Relaxed point defects in Sr12Al14O33 (P1)

Each is one defect in a periodic cell, named by the atoms that it adds and removes. Nearby atoms may have rearranged, and its site needn't be the most stable one. Unless it was free, the lattice is the bulk crystal's, which may come from another functional.

One Al vacancy (Al27O66Sr24, net moment 1 μB), relaxed in r2SCAN:
117
Lattice="7.1044 10.0537 0.028 -7.1391 5.0095 8.7273 7.1544 10.065 17.5171" pbc="T T T"
O 0.274 1.171 1.255
Al -0.488 2.508 2.13
Al 2.497 7.387 2.472
O 3.645 6.201 3.16
Sr 1.939 4.343 3.394
O 0.397 2.459 3.675
O 2.145 8.406 3.868
Sr 3.68 12.501 4.493
Al 7.239 12.046 5.386
O 1.391 5.77 5.453
Sr 3.374 7.138 5.608
O 2.505 10.741 5.594
O 5.581 11.847 5.659
O -1.375 8.099 6.439
O -3.981 3.737 6.477
O 7.828 13.23 6.561
O 4.884 8.779 6.674
Al 0.833 4.901 6.843
O 5.839 9.515 7.249
O -3.452 6.514 7.266
O -0.716 5.474 7.502
Sr 1.756 11.944 7.492
Al -1.775 6.876 7.637
O -0.398 10.55 7.695
Sr 5.195 13.033 7.68
O 1.898 4.952 8.273
O 3.793 11.388 8.491
Sr -5.064 7.815 8.739
Al 0.007 15.034 8.731
Al 3.576 5.058 8.762
Sr 5.475 7.738 8.906
O -1.552 7.45 9.292
O 0.53 13.45 9.272
Sr 0.165 9.322 9.763
O 6.732 13.094 9.808
Al 3.499 10.726 10.013
Sr 7.161 15.535 9.996
O 3.805 6.196 10.087
O 3.747 8.974 10.277
O 1.805 11.064 10.396
Al 0.678 12.404 10.68
O -0.865 11.513 10.815
Al -2.297 7.549 10.912
O -4.014 7.564 10.949
O 1.284 7.431 10.956
Al 3.005 7.526 10.975
O 4.626 11.413 11.199
Al 6.138 12.35 11.255
O -1.562 8.977 11.7
O 5.49 16.178 11.716
Sr 1.914 15.607 11.799
Al -1.813 10.699 12.039
O 7.252 11.15 11.966
O 1.211 13.254 12.099
Sr 5.47 9.353 12.29
O 3.772 7.448 12.578
O 5.814 13.468 12.593
Sr 3.372 12.366 13.095
Al 5.292 15.082 13.092
Sr 7.234 17.594 13.241
O 3.602 14.822 13.519
O -1.414 11.168 13.697
Sr -0.131 13.443 14.063
O 4.915 10.771 14.236
O 1.124 15.62 14.274
Al 10.735 17.01 14.287
Sr 7.025 12.132 14.423
O 6.129 15.845 14.365
O 9.074 16.657 14.699
Al 2.585 14.914 14.969
O 2.169 13.196 15.203
O -0.432 8.843 15.278
Al -1.038 10.456 15.29
O 8.452 13.804 15.331
O 11.169 18.276 15.418
Al 4.403 9.94 15.659
Al 8.713 15.414 15.944
O 0.082 11.608 16.051
O -2.554 10.716 16.197
Sr 5.303 16.99 16.222
O 2.844 10.583 16.293
Al 1.769 11.984 16.402
O 3.176 15.664 16.413
Sr 8.763 18.416 16.564
O 5.498 10.016 17.028
O 10.122 15.246 16.993
O 7.517 16.245 16.995
Sr 1.674 17.38 17.422
Sr 11.928 16.852 17.467
O 1.977 12.555 18.048
O 3.974 18.485 18.001
Sr 3.728 14.352 18.496
Al 7.136 15.749 18.624
O 10.182 18.296 18.587
O 5.444 16.22 18.809
Sr 10.851 20.641 18.765
O 7.358 14.04 18.922
Al 4.293 17.434 19.404
O 2.789 16.501 19.582
O 4.933 12.542 19.668
O -0.483 12.592 19.733
Al 1.25 12.569 19.678
O 8.141 16.533 19.829
O 2.026 13.977 20.435
O 9.015 21.16 20.422
Sr 5.432 20.642 20.67
Al 1.801 15.686 20.804
O 4.82 18.256 20.827
Al 8.804 20.111 21.832
Sr 6.947 17.388 21.858
O 7.115 19.852 22.272
O 2.255 16.148 22.437
Sr 3.437 18.353 22.924
O 4.677 20.638 23.1
Al 6.158 19.893 23.769
Al 2.579 15.405 24.037
O 1.052 15.66 24.897
